Relaxed structures from a DFT study of one Au atom on free-standing monolayer 1H-NbS2 with one S vacancy in the upper face

They can include metastable forms and reference structures, such as a clean host or a free molecule. Learned potentials proposed many of the starting structures, and made any amorphous part.

A slab (AuNb16S31), relaxed in rev-vdW-DF2:
48
Lattice="13.3287 0 0 -6.6643 11.543 0 0 0 17" pbc="T T F"
Au 11.301 1.171 6.178
S -1.664 3.16 7.521
S 3.096 11.404 7.521
S 1.719 2.918 7.605
S 5.001 2.902 7.639
S 8.277 2.916 7.575
S 6.652 5.761 7.64
S -4.982 8.631 7.626
S 4.997 8.596 7.607
S -3.301 11.542 7.626
S 6.609 0.003 7.669
S 0.032 5.796 7.654
S 3.348 5.763 7.712
S 9.966 5.818 7.669
S 1.661 8.618 7.654
S -1.686 8.668 7.662
S -6.641 11.53 8.242
Nb 11.41 1.108 9.01
Nb 4.972 1.027 9.231
Nb 8.311 1.034 9.161
Nb 1.891 1.091 9.215
Nb 0.037 3.836 9.173
Nb 3.369 3.803 9.25
Nb 9.925 3.829 9.161
Nb 6.659 3.851 9.211
Nb -1.65 6.735 9.22
Nb 8.261 6.724 9.231
Nb 6.665 9.36 9.216
Nb -3.349 9.629 9.225
Nb 0.006 9.605 9.22
Nb 3.361 9.593 9.173
Nb 1.671 6.731 9.252
Nb 5.056 6.724 9.25
S 6.682 0.013 10.744
S 10.033 0.017 10.665
S 11.666 2.846 10.664
S 9.994 5.75 10.744
S 1.641 2.885 10.815
S 5.026 2.898 10.822
S 8.323 2.89 10.777
S -0.005 5.737 10.781
S 6.668 5.741 10.822
S 3.345 5.764 10.79
S -4.985 8.658 10.818
S -1.672 8.66 10.783
S 1.694 8.679 10.781
S 4.986 8.679 10.816
S -3.326 11.531 10.817

A slab (AuNb16S31), relaxed in rev-vdW-DF2:
48
Lattice="13.3287 0 0 -6.6643 11.543 0 0 0 17" pbc="T T F"
Au 6.666 9.198 6.175
S -4.757 8.539 7.522
S 4.758 8.542 7.521
S 3.385 0.045 7.606
S 9.938 0.048 7.61
S -1.685 2.931 7.629
S 1.68 2.929 7.628
S 5.008 2.904 7.642
S 8.307 2.907 7.644
S 6.658 5.735 7.577
S 6.66 0.036 7.711
S -3.311 5.741 7.671
S 3.308 5.741 7.672
S 0 5.765 7.662
S -1.629 8.683 7.657
S 1.628 8.683 7.656
S -0.007 0.05 8.241
Nb 6.668 9.348 9.002
Nb 4.978 1.041 9.248
Nb 8.346 1.04 9.249
Nb 1.894 1.096 9.214
Nb 11.43 1.105 9.221
Nb 0 3.836 9.224
Nb 3.365 3.811 9.238
Nb 9.953 3.808 9.234
Nb 6.654 3.872 9.216
Nb -1.651 6.75 9.223
Nb 5.042 6.704 9.168
Nb 8.279 6.697 9.165
Nb 1.657 6.753 9.224
Nb -3.315 9.67 9.176
Nb 3.32 9.672 9.174
Nb 0.002 9.64 9.251
S 9.973 5.8 10.748
S 5.034 8.707 10.664
S 8.297 8.7 10.662
S 6.66 0.034 10.787
S -1.662 2.915 10.821
S 1.654 2.906 10.819
S 5.017 2.924 10.825
S 8.3 2.927 10.821
S -0.002 5.777 10.788
S 3.351 5.799 10.752
S 6.66 5.788 10.786
S -1.696 8.684 10.782
S 1.696 8.685 10.782
S -3.341 11.539 10.816
S 3.335 11.538 10.816

A slab (AuNb16S31), relaxed in rev-vdW-DF2:
48
Lattice="13.3287 0 0 -6.6643 11.543 0 0 0 17" pbc="T T F"
Au -0.002 3.869 6.191
S 1.823 2.818 7.529
S 11.501 2.819 7.532
S 5.041 2.852 7.617
S 8.276 2.854 7.62
S 6.66 5.711 7.618
S -0.001 5.877 7.598
S -1.683 8.643 7.637
S 1.681 8.643 7.639
S 4.973 8.572 7.587
S 8.354 8.574 7.583
S -3.263 11.483 7.581
S 3.26 11.485 7.588
S 3.354 5.731 7.655
S 9.97 5.731 7.654
S -0.004 11.51 7.68
S 6.657 11.491 8.132
Nb 1.883 0.996 9.13
Nb 11.444 1.007 9.139
Nb -0.001 3.782 9.098
Nb 6.673 9.329 9.148
Nb 4.983 0.978 9.212
Nb 8.343 0.981 9.213
Nb 3.386 3.777 9.195
Nb 6.654 3.828 9.217
Nb 9.934 3.78 9.194
Nb -1.694 6.717 9.196
Nb 1.695 6.715 9.198
Nb 5.057 6.687 9.214
Nb 8.265 6.684 9.21
Nb -3.358 9.582 9.193
Nb 0.002 9.562 9.215
Nb 3.364 9.584 9.192
S 1.633 2.845 10.693
S -1.641 2.854 10.696
S -0.002 5.683 10.673
S 3.342 5.726 10.745
S 9.981 5.728 10.742
S 5.006 2.855 10.804
S 8.311 2.858 10.799
S 6.662 5.724 10.809
S -1.686 8.623 10.771
S 1.685 8.625 10.77
S 5.003 8.636 10.78
S 8.328 8.631 10.78
S -3.347 11.495 10.774
S -0.004 11.508 10.753
S 3.34 11.497 10.775

A slab (AuNb16S31), relaxed in rev-vdW-DF2:
48
Lattice="13.3287 0 0 -6.6643 11.543 0 0 0 17" pbc="T T F"
S -1.668 2.908 6.787
S 1.662 2.906 6.792
S 5.004 2.894 6.801
S 8.311 2.897 6.803
S -0.001 5.77 6.806
S 6.66 5.762 6.801
S 4.979 8.649 6.791
S -4.985 8.654 6.787
S -1.673 8.661 6.807
S 1.667 8.659 6.806
S -3.324 11.533 6.788
S 3.313 11.535 6.787
S 6.66 0.001 6.852
S 13.321 0.004 6.948
S -3.335 5.775 6.852
S 3.33 5.772 6.857
Nb 1.768 1.017 8.34
Nb 11.556 1.025 8.339
Nb 6.669 9.504 8.338
Nb 4.97 1.004 8.38
Nb 8.361 1.004 8.381
Nb 0.002 3.849 8.371
Nb 3.357 3.803 8.389
Nb 9.976 3.8 8.381
Nb 6.658 3.851 8.385
Nb -1.631 6.748 8.386
Nb 1.638 6.75 8.389
Nb 5.049 6.734 8.388
Nb 8.28 6.736 8.38
Nb -3.331 9.618 8.371
Nb 0.005 9.581 8.386
Nb 3.333 9.618 8.371
S 6.662 0.005 9.914
S -1.655 2.887 9.948
S 1.646 2.883 9.949
S 3.332 5.772 9.922
S 9.991 5.771 9.915
S -4.995 8.671 9.947
S 4.991 8.676 9.948
S -3.343 11.533 9.947
S 3.337 11.533 9.947
S 5.007 2.891 9.972
S 8.314 2.896 9.965
S -0.003 5.756 9.958
S 6.664 5.761 9.972
S -1.684 8.668 9.955
S 1.678 8.668 9.958
Au 13.325 0.001 10.213

A slab (AuNb16S31), relaxed in rev-vdW-DF2:
48
Lattice="13.3287 0 0 -6.6643 11.543 0 0 0 17" pbc="T T F"
S -0.003 0.793 6.296
S -1.796 3.195 6.834
S 1.795 3.191 6.833
S -3.232 11.433 6.907
S 3.228 11.435 6.908
S -0.002 5.954 7.006
S 6.664 0.007 7.051
S 5.044 2.882 7.131
S 8.28 2.887 7.129
S -1.72 8.67 7.12
S 1.714 8.673 7.121
S 3.426 5.884 7.157
S 9.898 5.886 7.155
S 6.664 5.76 7.266
S 5.095 8.611 7.467
S 8.226 8.614 7.472
Nb 1.752 1.115 8.038
Nb 11.568 1.123 8.042
Au 6.654 10.615 7.986
Nb -0.001 3.981 8.427
Nb 4.992 0.925 8.619
Nb 8.332 0.932 8.615
Nb 3.366 3.917 8.632
Nb 9.961 3.923 8.63
Nb -0.004 9.619 8.619
Nb -1.673 6.722 8.67
Nb 1.672 6.725 8.669
Nb 6.663 3.864 8.771
Nb -3.297 9.614 8.759
Nb 3.301 9.621 8.756
Nb 5.032 6.595 8.924
Nb 8.294 6.597 8.926
Nb 6.664 8.824 9.722
S -1.567 2.732 9.893
S 1.563 2.728 9.891
S 3.101 0.111 10.022
S 10.216 0.114 10.023
S 6.665 0.01 10.185
S 4.941 2.796 10.213
S 8.383 2.799 10.213
S -0.001 5.698 10.175
S -1.601 8.662 10.24
S 1.6 8.666 10.236
S -3.226 5.666 10.329
S 3.221 5.666 10.325
S 6.663 5.616 10.504
S -4.607 8.515 10.705
S 4.605 8.51 10.701

A slab (AuNb16S31), relaxed in rev-vdW-DF2:
48
Lattice="13.3287 0 0 -6.6643 11.543 0 0 0 17" pbc="T T F"
S 8.058 2.681 6.136
S -3.233 5.978 6.236
S 8.367 8.55 6.329
S 3.225 11.437 6.342
S 6.645 5.72 6.396
S 4.959 8.564 6.368
S -0.078 11.44 6.43
S 4.876 2.831 6.471
S 3.283 5.691 6.547
S 1.656 8.545 6.474
S -1.602 8.618 6.469
S -6.401 11.423 6.468
S -3.296 11.527 6.462
S 1.538 2.887 6.728
S 0.02 5.58 6.733
S 11.644 2.889 7.283
Nb 9.531 4.01 7.347
Nb 6.701 9.424 7.833
Nb 8.248 0.843 7.891
Nb 8.298 6.695 7.949
Nb 3.295 9.584 7.948
Au 11.92 0.379 7.991
Nb 6.551 3.804 7.961
Nb 5.012 6.655 8.024
Nb -3.314 9.546 7.995
Nb 1.826 0.897 8.072
Nb 5.012 0.936 8.057
Nb 1.72 6.726 8.142
Nb -1.656 6.752 8.065
Nb 0.041 9.574 8.055
Nb 3.36 3.806 8.154
Nb 0.117 3.875 8.63
S 8.356 2.898 9.371
S 10.02 5.537 9.393
Nb 10.725 2.5 9.491
S 8.296 8.616 9.52
S 5.033 8.688 9.486
S 5.064 2.841 9.647
S 6.69 5.732 9.552
S -1.672 8.649 9.613
S 1.748 8.703 9.633
S -3.304 11.432 9.629
S 0.077 11.535 9.594
S 10.14 0.154 9.658
S 3.402 5.765 9.671
S 1.866 2.702 9.827
S 0.012 5.962 9.811
S -0.96 3.19 10.864

A slab (AuNb16S31), relaxed in rev-vdW-DF2:
48
Lattice="13.3287 0 0 -6.6643 11.543 0 0 0 17" pbc="T T F"
S 3.068 11.268 6.18
S 8.221 2.729 6.286
S -3.305 6.006 6.324
S 6.647 5.709 6.522
S 5.009 8.551 6.536
S 8.274 8.75 6.536
S -0.094 11.473 6.498
S 3.26 0.032 6.612
S 4.985 2.877 6.596
S 3.333 5.697 6.646
S 1.616 8.502 6.569
S -1.691 8.673 6.556
S 1.591 2.878 6.831
S 0.006 5.61 6.773
Au 11.848 0.201 7.082
S -1.564 2.83 7.146
Nb 9.731 4.005 7.529
Nb 8.276 0.807 7.988
Nb 8.275 6.743 8.029
Nb 3.283 9.594 8.017
Nb 5.03 0.954 8.139
Nb 6.712 3.786 8.096
Nb -1.676 6.781 8.121
Nb -3.376 9.63 8.147
Nb -0.011 9.577 8.112
Nb 3.407 3.827 8.248
Nb 1.713 6.686 8.222
Nb 5.047 6.672 8.15
Nb 6.624 9.445 8.18
Nb 1.871 1.004 8.329
Nb 0.13 3.886 8.622
S 13.087 0.181 9.144
Nb 11.067 1.955 9.322
S 8.71 2.816 9.483
S 9.98 5.667 9.466
S 0.035 11.53 9.641
S 5.15 2.85 9.732
S 6.751 5.702 9.665
S 4.95 8.632 9.692
S 8.308 8.608 9.708
S -1.68 8.659 9.696
S 1.698 8.663 9.674
S 3.159 11.448 9.727
S 3.416 5.769 9.774
S -3.241 11.507 9.807
S -0.031 5.941 9.864
S 1.878 2.851 9.965
S -1.098 3.128 10.819

A slab (AuNb16S31), relaxed in rev-vdW-DF2:
48
Lattice="13.3287 0 0 -6.6643 11.543 0 0 0 17" pbc="T T F"
Au 13.323 0.001 6.786
S 5.007 2.891 7.028
S 8.314 2.896 7.035
S -0.004 5.756 7.043
S 6.664 5.761 7.028
S -1.684 8.667 7.045
S 1.678 8.668 7.044
S 6.662 0.005 7.086
S -1.655 2.887 7.053
S 1.645 2.884 7.051
S 3.332 5.772 7.079
S 9.99 5.771 7.086
S -4.995 8.67 7.052
S 4.99 8.676 7.052
S -3.342 11.532 7.051
S 3.337 11.533 7.054
Nb 4.97 1.004 8.62
Nb 8.361 1.005 8.62
Nb 0.002 3.848 8.629
Nb 3.357 3.802 8.612
Nb 9.975 3.801 8.62
Nb 6.658 3.851 8.616
Nb -1.632 6.748 8.614
Nb 1.638 6.749 8.612
Nb 5.05 6.733 8.612
Nb 8.28 6.736 8.62
Nb -3.33 9.618 8.628
Nb 0.004 9.581 8.615
Nb 3.333 9.618 8.631
Nb 1.768 1.016 8.658
Nb 11.556 1.025 8.662
Nb 6.669 9.503 8.661
S 6.66 0.001 10.148
S 13.321 0.004 10.052
S -3.335 5.775 10.149
S 3.331 5.772 10.143
S -1.669 2.908 10.214
S 1.662 2.905 10.208
S 5.004 2.894 10.199
S 8.311 2.897 10.198
S -0.002 5.77 10.194
S 6.66 5.762 10.199
S 4.979 8.649 10.209
S -4.985 8.654 10.213
S -1.674 8.661 10.193
S 1.666 8.659 10.194
S -3.324 11.532 10.211
S 3.312 11.535 10.214

A slab (Nb16S31), relaxed in rev-vdW-DF2:
47
Lattice="13.3287 0 0 -6.6643 11.543 0 0 0 17" pbc="T T F"
S 3.383 0.041 6.89
S 9.943 0.043 6.901
S 5.015 2.94 6.93
S 8.302 2.94 6.933
S -1.696 2.968 6.901
S 1.693 2.97 6.891
S 0.001 5.799 6.944
S 6.659 5.787 6.93
S -4.975 8.653 6.89
S -1.675 8.702 6.943
S 1.677 8.702 6.943
S 4.972 8.651 6.891
S 6.662 0.044 6.988
S -3.338 5.809 6.987
S 3.334 5.809 6.988
S -0.005 0.043 7.518
Nb 1.895 1.127 8.452
Nb 4.984 1.057 8.518
Nb 8.347 1.058 8.522
Nb 11.434 1.132 8.471
Nb 3.369 3.846 8.521
Nb 9.954 3.841 8.521
Nb 0.004 3.866 8.493
Nb 6.657 3.89 8.519
Nb -1.639 6.782 8.517
Nb 1.647 6.786 8.519
Nb 5.052 6.763 8.521
Nb 8.273 6.759 8.517
Nb 6.668 9.397 8.453
Nb 0.007 9.63 8.518
Nb -3.34 9.663 8.491
Nb 3.351 9.665 8.493
S 3.318 0.028 10.079
S 6.659 0.04 10.052
S 10.001 0.027 10.087
S -1.652 2.927 10.086
S 1.649 2.915 10.083
S 5.009 2.935 10.11
S 8.308 2.938 10.108
S -3.335 5.813 10.05
S -0.001 5.784 10.079
S 3.33 5.811 10.055
S 6.661 5.796 10.109
S -4.995 8.714 10.079
S -1.688 8.709 10.077
S 1.688 8.71 10.081
S 4.997 8.715 10.083
